Relaxed crystal structures

Zr2SnO6 (P42/mnm), relaxed in r2SCAN:
{"group": "P4_2/mnm", "cell": {"a": 4.837, "c": 9.724}, "sites": [["Sn", "2a", 0, 0, 0], ["Zr", "4e", 0, 0, 0.3339], ["O", "4f", 0.3032, 0.3032, 0], ["O", "8j", 0.3066, 0.3066, 0.3362]]}

ZnZrO3 (R3c), relaxed in r2SCAN:
{"group": "R3c", "cell": {"a": 5.304, "c": 14.391}, "sites": [["Zn", "6a", 0, 0, 0.2859], ["Zr", "6a", 0, 0, 0.0042], ["O", "18b", 0.0312, 0.3563, 0.0714]]}
